Relaxed structures from a DFT study of H2O adsorbed on β-Si3N4(0001) with 6.0 Cl and 6.0 NH per nm²

They can include metastable forms and reference structures, such as a clean host or a free molecule. Learned potentials proposed many of the starting structures, and made any amorphous part.

A slab (Cl9H29N60OSi45), relaxed in r2SCAN+rVV10 with the first 60 atoms held:
144
Lattice="13.1581 0 0 -6.5791 11.3953 0 0 0 26" pbc="T T F"
H 10.907 0.976 5
H 6.859 1.361 5
H 1.971 1.461 5
H 4.328 4.775 5
H 0.28 5.159 5
H 8.55 5.26 5
H -2.251 8.573 5
H 6.859 8.957 5
H 1.971 9.058 5
H 4.546 1.866 5.36
H -0.657 2.727 5.36
H 9.268 3.005 5.359
H -2.033 5.664 5.36
H 5.922 6.525 5.36
H 2.689 6.803 5.359
H 4.546 9.463 5.36
H -0.657 10.323 5.36
H -3.89 10.602 5.359
N 8.772 0 6.197
Si 10.487 0.212 6.197
Si 7.731 1.379 6.197
Si 1.52 2.207 6.197
N -0.203 2.392 6.197
N 4.609 2.426 6.197
N 8.752 2.779 6.197
N 2.193 3.798 6.197
Si 3.908 4.011 6.197
Si 1.152 5.177 6.197
Si 8.099 6.006 6.197
N -1.97 6.225 6.197
N 6.376 6.191 6.197
N 2.173 6.577 6.197
N -4.386 7.597 6.197
Si -2.672 7.809 6.197
Si 7.731 8.975 6.197
Si 1.52 9.804 6.197
N -0.203 9.989 6.197
N 4.609 10.023 6.197
N -4.406 10.375 6.197
N 4.386 0 7.649
N 10.985 1.02 7.649
N 1.97 1.372 7.649
N 6.782 1.406 7.649
Si 5.059 1.591 7.649
Si -1.152 2.42 7.649
Si 9.251 3.586 7.649
N -2.193 3.799 7.649
N 4.406 4.818 7.649
N 0.203 5.205 7.649
N 8.549 5.171 7.649
Si -1.52 5.389 7.649
Si 5.427 6.218 7.649
Si 2.672 7.384 7.649
N 4.386 7.597 7.649
N -2.173 8.617 7.649
N 1.97 8.969 7.649
N 6.782 9.003 7.649
Si 5.059 9.188 7.649
Si -1.152 10.017 7.649
Si -3.908 11.183 7.649
N 8.772 0 9.104
Si 10.489 0.206 9.099
Si 7.736 1.384 9.098
Si 1.511 2.209 9.098
N -0.216 2.388 9.101
N 4.616 2.418 9.097
N 8.755 2.79 9.098
N 2.192 3.798 9.106
Si 3.909 4.004 9.098
Si 1.156 5.183 9.098
Si 8.092 6.007 9.099
N -1.961 6.216 9.098
N 6.365 6.186 9.097
N 2.177 6.587 9.096
N -4.386 7.597 9.105
Si -2.67 7.802 9.098
Si 7.736 8.98 9.098
Si 1.512 9.807 9.098
N -0.215 9.986 9.098
N 4.618 10.016 9.097
N -4.404 10.387 9.097
N 6.784 1.389 10.549
N 4.388 4.825 10.55
N 1.982 8.979 10.548
N 4.385 0 10.648
N 10.969 1.023 10.553
N 1.982 1.384 10.551
Si 5.069 1.588 10.557
Si -1.16 2.41 10.565
Si 9.248 3.595 10.559
N -2.193 3.797 10.65
N 0.207 5.189 10.552
N 8.561 5.181 10.551
Si -1.511 5.384 10.558
Si 5.42 6.211 10.556
Si 2.674 7.396 10.553
N 4.389 7.598 10.642
N -2.191 8.621 10.551
N 6.786 8.988 10.55
Si 5.07 9.185 10.556
Si -1.161 10.009 10.557
Si -3.91 11.193 10.557
N -0.142 2.39 11.935
N 4.578 2.482 11.92
N 8.719 2.723 11.923
N 6.437 6.19 11.922
N -2.004 6.276 11.923
N 2.154 6.523 11.916
N -0.144 9.984 11.922
N 4.575 10.073 11.921
N -4.437 10.321 11.922
Si 10.461 0.216 11.994
Si 7.734 1.354 11.992
Si 1.536 2.226 11.99
Si 3.885 4.021 11.992
Si 1.159 5.162 11.992
Si 8.116 6.019 11.995
Si -2.695 7.815 11.992
Si 7.735 8.952 11.992
Si 1.535 9.816 11.991
N 2.191 3.801 12.067
N 8.771 7.596 12.06
N 2.188 11.391 12.054
H 4.592 1.958 12.786
H -0.597 2.638 12.808
H 9.183 2.98 12.785
H -2.023 5.742 12.782
H 5.98 6.456 12.785
H 2.6 6.796 12.782
H 4.572 9.544 12.783
H -0.6 10.248 12.786
H -3.957 10.564 12.779
Cl 10.95 1.096 13.79
Cl 2.083 1.341 13.788
Cl 6.719 1.345 13.794
Cl 4.388 4.894 13.799
Cl 8.626 5.145 13.795
Cl 0.152 5.199 13.793
Cl -2.195 8.697 13.796
Cl 2.046 8.943 13.795
Cl 6.722 8.949 13.797
H 0.471 3.172 15.62
H -0.036 1.756 15.791
O -0.325 2.672 15.822

A slab (Cl9H29N60OSi45), relaxed in r2SCAN+rVV10 with the first 60 atoms held:
144
Lattice="13.1581 0 0 -6.5791 11.3953 0 0 0 26" pbc="T T F"
H 10.907 0.976 5
H 6.859 1.361 5
H 1.971 1.461 5
H 4.328 4.775 5
H 0.28 5.159 5
H 8.55 5.26 5
H -2.251 8.573 5
H 6.859 8.957 5
H 1.971 9.058 5
H 4.546 1.866 5.36
H -0.657 2.727 5.36
H 9.268 3.005 5.359
H -2.033 5.664 5.36
H 5.922 6.525 5.36
H 2.689 6.803 5.359
H 4.546 9.463 5.36
H -0.657 10.323 5.36
H -3.89 10.602 5.359
N 8.772 0 6.197
Si 10.487 0.212 6.197
Si 7.731 1.379 6.197
Si 1.52 2.207 6.197
N -0.203 2.392 6.197
N 4.609 2.426 6.197
N 8.752 2.779 6.197
N 2.193 3.798 6.197
Si 3.908 4.011 6.197
Si 1.152 5.177 6.197
Si 8.099 6.006 6.197
N -1.97 6.225 6.197
N 6.376 6.191 6.197
N 2.173 6.577 6.197
N -4.386 7.597 6.197
Si -2.672 7.809 6.197
Si 7.731 8.975 6.197
Si 1.52 9.804 6.197
N -0.203 9.989 6.197
N 4.609 10.023 6.197
N -4.406 10.375 6.197
N 4.386 0 7.649
N 10.985 1.02 7.649
N 1.97 1.372 7.649
N 6.782 1.406 7.649
Si 5.059 1.591 7.649
Si -1.152 2.42 7.649
Si 9.251 3.586 7.649
N -2.193 3.799 7.649
N 4.406 4.818 7.649
N 0.203 5.205 7.649
N 8.549 5.171 7.649
Si -1.52 5.389 7.649
Si 5.427 6.218 7.649
Si 2.672 7.384 7.649
N 4.386 7.597 7.649
N -2.173 8.617 7.649
N 1.97 8.969 7.649
N 6.782 9.003 7.649
Si 5.059 9.188 7.649
Si -1.152 10.017 7.649
Si -3.908 11.183 7.649
N 8.772 0 9.104
Si 10.489 0.206 9.099
Si 7.736 1.384 9.098
Si 1.511 2.209 9.097
N -0.215 2.389 9.1
N 4.616 2.418 9.098
N 8.755 2.79 9.098
N 2.192 3.798 9.106
Si 3.909 4.004 9.098
Si 1.156 5.183 9.098
Si 8.092 6.007 9.099
N -1.961 6.216 9.098
N 6.365 6.186 9.097
N 2.177 6.587 9.097
N -4.386 7.597 9.105
Si -2.67 7.802 9.098
Si 7.736 8.981 9.098
Si 1.513 9.806 9.098
N -0.215 9.986 9.098
N 4.618 10.016 9.097
N -4.404 10.387 9.098
N 1.983 8.979 10.549
N 4.385 -0.001 10.649
N 10.969 1.024 10.552
N 1.981 1.384 10.551
N 6.785 1.39 10.55
Si 5.069 1.587 10.557
Si -1.161 2.411 10.562
Si 9.248 3.596 10.559
N -2.193 3.797 10.649
N 4.388 4.824 10.55
N 0.207 5.189 10.551
N 8.562 5.181 10.551
Si -1.51 5.385 10.558
Si 5.42 6.211 10.557
Si 2.673 7.396 10.554
N 4.388 7.597 10.643
N -2.19 8.621 10.551
N 6.786 8.988 10.551
Si 5.069 9.185 10.557
Si -1.16 10.009 10.557
Si -3.91 11.193 10.557
N -0.143 2.392 11.931
N 4.576 2.481 11.921
N 8.72 2.724 11.923
N 6.437 6.19 11.922
N -2.003 6.277 11.923
N 2.151 6.524 11.918
N -0.142 9.985 11.921
N 4.575 10.073 11.921
N -4.436 10.321 11.922
Si 10.464 0.219 11.998
Si 7.735 1.354 11.992
Si 1.535 2.228 11.987
Si 3.886 4.02 11.992
Si 1.157 5.162 11.993
Si 8.116 6.019 11.994
Si -2.694 7.815 11.992
Si 7.734 8.952 11.993
Si 1.537 9.818 11.991
N 2.192 3.801 12.065
N -4.387 7.596 12.06
N 2.191 11.393 12.055
H 4.599 1.96 12.788
H -0.599 2.657 12.797
H 9.19 2.976 12.784
H -2.015 5.744 12.783
H 5.981 6.459 12.784
H 2.599 6.796 12.784
H 4.579 9.547 12.785
H -0.597 10.25 12.785
H -3.952 10.559 12.778
Cl 10.961 1.095 13.791
Cl 2.069 1.34 13.793
Cl 6.72 1.346 13.795
Cl 4.389 4.894 13.798
Cl 8.627 5.145 13.795
Cl 0.148 5.175 13.793
Cl -2.194 8.697 13.796
Cl 2.046 8.944 13.795
Cl 6.723 8.949 13.796
H 0.293 2.042 15.471
O -0.399 2.549 15.908
H 0.068 3.289 16.304

A slab (Cl9H29N60OSi45), relaxed in r2SCAN+rVV10 with the first 60 atoms held:
144
Lattice="13.1581 0 0 -6.5791 11.3953 0 0 0 26" pbc="T T F"
H 10.907 0.976 5
H 6.859 1.361 5
H 1.971 1.461 5
H 4.328 4.775 5
H 0.28 5.159 5
H 8.55 5.26 5
H -2.251 8.573 5
H 6.859 8.957 5
H 1.971 9.058 5
H 4.546 1.866 5.36
H -0.657 2.727 5.36
H 9.268 3.005 5.359
H -2.033 5.664 5.36
H 5.922 6.525 5.36
H 2.689 6.803 5.359
H 4.546 9.463 5.36
H -0.657 10.323 5.36
H -3.89 10.602 5.359
N 8.772 0 6.197
Si 10.487 0.212 6.197
Si 7.731 1.379 6.197
Si 1.52 2.207 6.197
N -0.203 2.392 6.197
N 4.609 2.426 6.197
N 8.752 2.779 6.197
N 2.193 3.798 6.197
Si 3.908 4.011 6.197
Si 1.152 5.177 6.197
Si 8.099 6.006 6.197
N -1.97 6.225 6.197
N 6.376 6.191 6.197
N 2.173 6.577 6.197
N -4.386 7.597 6.197
Si -2.672 7.809 6.197
Si 7.731 8.975 6.197
Si 1.52 9.804 6.197
N -0.203 9.989 6.197
N 4.609 10.023 6.197
N -4.406 10.375 6.197
N 4.386 0 7.649
N 10.985 1.02 7.649
N 1.97 1.372 7.649
N 6.782 1.406 7.649
Si 5.059 1.591 7.649
Si -1.152 2.42 7.649
Si 9.251 3.586 7.649
N -2.193 3.799 7.649
N 4.406 4.818 7.649
N 0.203 5.205 7.649
N 8.549 5.171 7.649
Si -1.52 5.389 7.649
Si 5.427 6.218 7.649
Si 2.672 7.384 7.649
N 4.386 7.597 7.649
N -2.173 8.617 7.649
N 1.97 8.969 7.649
N 6.782 9.003 7.649
Si 5.059 9.188 7.649
Si -1.152 10.017 7.649
Si -3.908 11.183 7.649
N 8.772 0 9.105
Si 10.488 0.205 9.098
Si 7.735 1.384 9.099
Si 1.513 2.209 9.099
N -0.214 2.388 9.097
N 4.618 2.419 9.098
N 8.754 2.789 9.097
N 2.193 3.798 9.104
Si 3.909 4.004 9.098
Si 1.157 5.182 9.098
Si 8.092 6.008 9.098
N -1.963 6.217 9.097
N 6.365 6.188 9.098
N 2.176 6.588 9.098
N -4.386 7.597 9.105
Si -2.669 7.803 9.099
Si 7.737 8.981 9.097
Si 1.512 9.806 9.098
N -0.215 9.986 9.098
N 4.618 10.016 9.098
N -4.404 10.388 9.1
N 0.206 5.188 10.549
N 8.562 5.182 10.55
N 4.385 0 10.648
N 10.97 1.024 10.551
N 1.981 1.384 10.551
N 6.786 1.389 10.551
Si 5.069 1.588 10.559
Si -1.16 2.413 10.556
Si 9.248 3.596 10.557
N 10.964 3.797 10.644
N 4.39 4.825 10.55
Si -1.511 5.384 10.555
Si 5.419 6.212 10.557
Si 2.669 7.396 10.557
N 4.386 7.598 10.649
N -2.189 8.621 10.551
N 1.983 8.982 10.551
N 6.786 8.987 10.551
Si 5.069 9.185 10.557
Si -1.161 10.01 10.558
Si -3.91 11.195 10.561
N -0.143 2.396 11.921
N 4.578 2.481 11.923
N 8.722 2.725 11.922
N 6.439 6.191 11.921
N -2.004 6.273 11.919
N 2.14 6.526 11.922
N -0.143 9.989 11.924
N 4.58 10.077 11.924
N -4.436 10.323 11.929
Si 10.465 0.22 11.992
Si 7.734 1.356 11.995
Si 1.536 2.225 11.994
Si 3.885 4.019 11.992
Si 1.155 5.156 11.991
Si 8.117 6.02 11.992
Si -2.688 7.815 11.995
Si 7.741 8.952 11.987
Si 1.536 9.82 11.993
N 8.772 0 12.06
N 2.192 3.802 12.057
N -4.384 7.596 12.061
H 4.569 1.95 12.785
H -0.6 2.662 12.784
H 9.18 2.988 12.785
H -1.995 5.749 12.785
H 5.978 6.439 12.788
H 2.596 6.789 12.786
H 4.548 9.539 12.78
H -0.6 10.254 12.787
H -3.983 10.587 12.796
Cl 10.967 1.1 13.797
Cl 2.048 1.349 13.787
Cl 6.723 1.35 13.796
Cl 4.385 4.902 13.796
Cl 8.623 5.148 13.798
Cl 0.144 5.151 13.796
Cl -2.185 8.683 13.795
Cl 2.051 8.946 13.796
Cl 6.718 8.939 13.798
H -4.463 9.586 15.54
O -3.969 10.314 15.929
H -4.634 10.827 16.396

A slab (Cl9H29N60OSi45), relaxed in r2SCAN+rVV10 with the first 60 atoms held:
144
Lattice="13.1581 0 0 -6.5791 11.3953 0 0 0 26" pbc="T T F"
H 10.907 0.976 5
H 6.859 1.361 5
H 1.971 1.461 5
H 4.328 4.775 5
H 0.28 5.159 5
H 8.55 5.26 5
H -2.251 8.573 5
H 6.859 8.957 5
H 1.971 9.058 5
H 4.546 1.866 5.36
H -0.657 2.727 5.36
H 9.268 3.005 5.359
H -2.033 5.664 5.36
H 5.922 6.525 5.36
H 2.689 6.803 5.359
H 4.546 9.463 5.36
H -0.657 10.323 5.36
H -3.89 10.602 5.359
N 8.772 0 6.197
Si 10.487 0.212 6.197
Si 7.731 1.379 6.197
Si 1.52 2.207 6.197
N -0.203 2.392 6.197
N 4.609 2.426 6.197
N 8.752 2.779 6.197
N 2.193 3.798 6.197
Si 3.908 4.011 6.197
Si 1.152 5.177 6.197
Si 8.099 6.006 6.197
N -1.97 6.225 6.197
N 6.376 6.191 6.197
N 2.173 6.577 6.197
N -4.386 7.597 6.197
Si -2.672 7.809 6.197
Si 7.731 8.975 6.197
Si 1.52 9.804 6.197
N -0.203 9.989 6.197
N 4.609 10.023 6.197
N -4.406 10.375 6.197
N 4.386 0 7.649
N 10.985 1.02 7.649
N 1.97 1.372 7.649
N 6.782 1.406 7.649
Si 5.059 1.591 7.649
Si -1.152 2.42 7.649
Si 9.251 3.586 7.649
N -2.193 3.799 7.649
N 4.406 4.818 7.649
N 0.203 5.205 7.649
N 8.549 5.171 7.649
Si -1.52 5.389 7.649
Si 5.427 6.218 7.649
Si 2.672 7.384 7.649
N 4.386 7.597 7.649
N -2.173 8.617 7.649
N 1.97 8.969 7.649
N 6.782 9.003 7.649
Si 5.059 9.188 7.649
Si -1.152 10.017 7.649
Si -3.908 11.183 7.649
N 8.771 0 9.104
Si 10.488 0.204 9.098
Si 7.735 1.384 9.099
Si 1.513 2.209 9.098
N -0.214 2.388 9.096
N 4.618 2.418 9.098
N 8.754 2.789 9.096
N 2.193 3.798 9.105
Si 3.91 4.003 9.099
Si 1.158 5.183 9.098
Si 8.091 6.009 9.098
N -1.962 6.217 9.096
N 6.364 6.188 9.098
N 2.177 6.588 9.098
N -4.386 7.598 9.105
Si -2.669 7.803 9.099
Si 7.736 8.982 9.099
Si 1.511 9.806 9.099
N -0.215 9.985 9.099
N 4.618 10.015 9.098
N -4.403 10.387 9.098
N 10.969 1.024 10.549
N 0.207 5.189 10.549
N 8.559 5.182 10.55
N 4.386 0 10.645
N 1.978 1.383 10.552
N 6.787 1.393 10.552
Si 5.071 1.586 10.559
Si -1.163 2.413 10.552
Si 9.249 3.598 10.553
N -2.194 3.798 10.637
N 4.391 4.821 10.553
Si -1.509 5.383 10.552
Si 5.418 6.211 10.558
Si 2.669 7.397 10.558
N 4.386 7.598 10.648
N -2.187 8.618 10.553
N 1.978 8.981 10.554
N 6.788 8.991 10.554
Si 5.071 9.185 10.559
Si -1.16 10.009 10.561
Si -3.908 11.195 10.558
N -0.148 2.4 11.917
N 4.573 2.472 11.926
N 8.73 2.726 11.918
N 6.436 6.192 11.923
N -2.006 6.267 11.917
N 2.143 6.523 11.922
N -0.146 9.997 11.93
N 4.58 10.077 11.924
N -4.426 10.322 11.927
Si 10.464 0.22 11.992
Si 7.738 1.362 11.995
Si 1.528 2.225 11.991
Si 3.885 4.013 11.993
Si 1.156 5.155 11.991
Si 8.115 6.021 11.992
Si -2.69 7.808 11.993
Si 7.742 8.956 11.994
Si 1.533 9.823 11.995
N 8.772 0.002 12.059
N 2.191 3.798 12.06
N -4.385 7.596 12.061
H 4.562 1.935 12.785
H -0.606 2.659 12.781
H 9.184 2.993 12.782
H -2.001 5.74 12.781
H 5.98 6.46 12.786
H 2.595 6.791 12.787
H 4.567 9.546 12.785
H -0.599 10.284 12.79
H -3.942 10.571 12.782
Cl 10.968 1.099 13.796
Cl 2.016 1.353 13.796
Cl 6.74 1.367 13.795
Cl 4.388 4.892 13.8
Cl 8.622 5.146 13.797
Cl 0.144 5.153 13.796
Cl -2.17 8.66 13.796
Cl 2.051 8.947 13.797
Cl 6.729 8.954 13.801
O -2.137 11.305 15.511
H -2.851 10.755 15.846
H 4.34 0.745 15.975

A slab (Cl9H29N60OSi45), relaxed in r2SCAN+rVV10 with the first 60 atoms held:
144
Lattice="13.1581 0 0 -6.5791 11.3953 0 0 0 26" pbc="T T F"
H 10.907 0.976 5
H 6.859 1.361 5
H 1.971 1.461 5
H 4.328 4.775 5
H 0.28 5.159 5
H 8.55 5.26 5
H -2.251 8.573 5
H 6.859 8.957 5
H 1.971 9.058 5
H 4.546 1.866 5.36
H -0.657 2.727 5.36
H 9.268 3.005 5.359
H -2.033 5.664 5.36
H 5.922 6.525 5.36
H 2.689 6.803 5.359
H 4.546 9.463 5.36
H -0.657 10.323 5.36
H -3.89 10.602 5.359
N 8.772 0 6.197
Si 10.487 0.212 6.197
Si 7.731 1.379 6.197
Si 1.52 2.207 6.197
N -0.203 2.392 6.197
N 4.609 2.426 6.197
N 8.752 2.779 6.197
N 2.193 3.798 6.197
Si 3.908 4.011 6.197
Si 1.152 5.177 6.197
Si 8.099 6.006 6.197
N -1.97 6.225 6.197
N 6.376 6.191 6.197
N 2.173 6.577 6.197
N -4.386 7.597 6.197
Si -2.672 7.809 6.197
Si 7.731 8.975 6.197
Si 1.52 9.804 6.197
N -0.203 9.989 6.197
N 4.609 10.023 6.197
N -4.406 10.375 6.197
N 4.386 0 7.649
N 10.985 1.02 7.649
N 1.97 1.372 7.649
N 6.782 1.406 7.649
Si 5.059 1.591 7.649
Si -1.152 2.42 7.649
Si 9.251 3.586 7.649
N -2.193 3.799 7.649
N 4.406 4.818 7.649
N 0.203 5.205 7.649
N 8.549 5.171 7.649
Si -1.52 5.389 7.649
Si 5.427 6.218 7.649
Si 2.672 7.384 7.649
N 4.386 7.597 7.649
N -2.173 8.617 7.649
N 1.97 8.969 7.649
N 6.782 9.003 7.649
Si 5.059 9.188 7.649
Si -1.152 10.017 7.649
Si -3.908 11.183 7.649
N 8.773 0 9.104
Si 10.489 0.207 9.099
Si 7.736 1.384 9.097
Si 1.512 2.211 9.099
N -0.215 2.391 9.097
N 4.614 2.415 9.092
N 8.755 2.791 9.098
N 2.192 3.8 9.108
Si 3.91 4 9.092
Si 1.157 5.185 9.102
Si 8.088 6.008 9.099
N -1.962 6.216 9.1
N 6.363 6.192 9.098
N 2.177 6.591 9.101
N -4.387 7.596 9.107
Si -2.67 7.802 9.098
Si 7.735 8.981 9.099
Si 1.513 9.806 9.099
N -0.214 9.983 9.098
N 4.619 10.017 9.097
N -4.408 10.389 9.099
N 6.785 1.391 10.547
N 4.397 4.816 10.531
N 10.972 1.028 10.551
N 1.984 1.392 10.554
Si 5.068 1.584 10.551
Si -1.157 2.416 10.559
Si 9.247 3.597 10.559
N -2.194 3.801 10.649
N 0.212 5.194 10.559
N 8.538 5.177 10.559
Si -1.506 5.387 10.561
Si 5.41 6.206 10.554
Si 2.67 7.398 10.564
N -2.196 8.622 10.551
N 1.983 8.982 10.553
N 6.785 8.987 10.553
Si 5.068 9.189 10.558
Si -1.163 10.008 10.556
Si -3.91 11.201 10.556
N -2.194 11.393 10.639
N 4.39 7.599 10.654
N -0.133 2.406 11.921
N 4.573 2.474 11.907
N 8.718 2.727 11.924
N -2.017 6.277 11.921
N 2.155 6.527 11.933
N -0.145 9.993 11.919
N 4.576 10.08 11.923
N -4.433 10.331 11.924
Si 10.463 0.225 11.993
Si 7.732 1.357 11.99
Si 1.548 2.236 12
Si 3.901 4.025 11.988
Si 1.163 5.162 12.006
Si 8.107 6.025 11.997
N 6.411 6.182 11.955
Si -2.702 7.818 11.993
Si 7.736 8.97 11.993
Si 1.534 9.822 11.996
N 8.77 0.004 12.056
N 2.209 3.812 12.098
N 8.758 7.601 12.062
H 6.03 6.758 12.701
H 4.559 1.947 12.77
H -0.589 2.679 12.782
H 9.194 2.972 12.783
H -1.99 5.758 12.79
H 2.609 6.795 12.799
H 4.543 9.545 12.781
H -0.605 10.244 12.786
H -3.98 10.601 12.787
O 4.398 4.791 13.353
H 5.357 4.912 13.381
Cl 10.967 1.109 13.791
Cl 2.047 1.346 13.799
Cl 6.719 1.359 13.794
Cl 8.613 5.148 13.803
Cl 0.132 5.162 13.796
Cl -2.2 8.694 13.795
Cl 6.713 8.949 13.792
Cl 2.038 8.956 13.792
H 3.746 5.557 14.826
Cl 3.421 6.345 15.812

A slab (Cl9H29N60OSi45), relaxed in r2SCAN+rVV10 with the first 60 atoms held:
144
Lattice="13.1581 0 0 -6.5791 11.3953 0 0 0 26" pbc="T T F"
H 10.907 0.976 5
H 6.859 1.361 5
H 1.971 1.461 5
H 4.328 4.775 5
H 0.28 5.159 5
H 8.55 5.26 5
H -2.251 8.573 5
H 6.859 8.957 5
H 1.971 9.058 5
H 4.546 1.866 5.36
H -0.657 2.727 5.36
H 9.268 3.005 5.359
H -2.033 5.664 5.36
H 5.922 6.525 5.36
H 2.689 6.803 5.359
H 4.546 9.463 5.36
H -0.657 10.323 5.36
H -3.89 10.602 5.359
N 8.772 0 6.197
Si 10.487 0.212 6.197
Si 7.731 1.379 6.197
Si 1.52 2.207 6.197
N -0.203 2.392 6.197
N 4.609 2.426 6.197
N 8.752 2.779 6.197
N 2.193 3.798 6.197
Si 3.908 4.011 6.197
Si 1.152 5.177 6.197
Si 8.099 6.006 6.197
N -1.97 6.225 6.197
N 6.376 6.191 6.197
N 2.173 6.577 6.197
N -4.386 7.597 6.197
Si -2.672 7.809 6.197
Si 7.731 8.975 6.197
Si 1.52 9.804 6.197
N -0.203 9.989 6.197
N 4.609 10.023 6.197
N -4.406 10.375 6.197
N 4.386 0 7.649
N 10.985 1.02 7.649
N 1.97 1.372 7.649
N 6.782 1.406 7.649
Si 5.059 1.591 7.649
Si -1.152 2.42 7.649
Si 9.251 3.586 7.649
N -2.193 3.799 7.649
N 4.406 4.818 7.649
N 0.203 5.205 7.649
N 8.549 5.171 7.649
Si -1.52 5.389 7.649
Si 5.427 6.218 7.649
Si 2.672 7.384 7.649
N 4.386 7.597 7.649
N -2.173 8.617 7.649
N 1.97 8.969 7.649
N 6.782 9.003 7.649
Si 5.059 9.188 7.649
Si -1.152 10.017 7.649
Si -3.908 11.183 7.649
N 8.773 0.001 9.106
Si 10.49 0.206 9.099
Si 7.736 1.384 9.098
Si 1.512 2.209 9.097
N -0.215 2.393 9.097
N 4.622 2.422 9.096
N 8.756 2.79 9.098
N 2.193 3.801 9.112
Si 3.91 4.003 9.1
Si 1.157 5.182 9.097
Si 8.091 6.007 9.098
N -1.958 6.219 9.098
N 6.363 6.183 9.099
N 2.175 6.589 9.097
N -4.386 7.595 9.103
Si -2.67 7.804 9.099
Si 7.735 8.979 9.098
Si 1.512 9.807 9.098
N -0.214 9.986 9.098
N 4.618 10.015 9.098
N -4.4 10.382 9.099
N 1.989 1.388 10.535
N 6.785 8.974 10.549
N 4.387 0.003 10.641
N 10.97 1.028 10.551
N 6.786 1.392 10.55
Si 5.069 1.589 10.555
Si -1.154 2.415 10.562
Si 9.249 3.597 10.558
N 4.387 4.82 10.557
N 0.207 5.187 10.552
N 8.563 5.183 10.551
Si -1.512 5.387 10.558
Si 5.418 6.21 10.56
Si 2.669 7.396 10.556
N 4.384 7.595 10.649
N -2.191 8.626 10.552
N 1.981 8.98 10.551
Si 5.071 9.182 10.556
Si -1.162 10.014 10.557
Si -3.911 11.197 10.558
N -2.192 3.8 10.652
N -0.129 2.396 11.92
N 4.578 2.477 11.924
N 8.721 2.726 11.923
N 6.438 6.19 11.923
N -2.005 6.282 11.921
N 2.144 6.518 11.919
N -0.143 9.991 11.923
N 4.579 10.077 11.921
N -4.452 10.342 11.929
Si 10.465 0.22 11.99
Si 7.732 1.358 11.994
Si 1.554 2.19 11.999
Si 3.885 4.013 11.999
Si 1.166 5.146 11.982
Si 8.117 6.029 11.988
Si -2.694 7.827 11.997
Si 7.737 8.965 11.994
Si 1.535 9.821 11.992
N 8.772 0.001 12.062
N 2.189 3.788 12.111
N -4.387 7.606 12.057
H 4.473 1.906 12.754
H -0.599 2.624 12.787
H 9.176 2.991 12.787
H -2.07 5.736 12.771
H 5.986 6.469 12.784
H 2.615 6.774 12.778
H 4.576 9.549 12.784
H -0.602 10.255 12.785
H -4.215 10.797 12.805
O 2.076 1.326 13.287
Cl 10.968 1.099 13.798
Cl 6.721 1.356 13.796
Cl 4.397 4.908 13.8
Cl 0.131 5.199 13.802
Cl 8.635 5.156 13.793
Cl -2.186 8.69 13.802
Cl 2.048 8.941 13.794
Cl 6.723 8.957 13.798
H 2.064 1.774 14.146
H 1.448 3.957 15.249
Cl 1.896 3.02 16.025
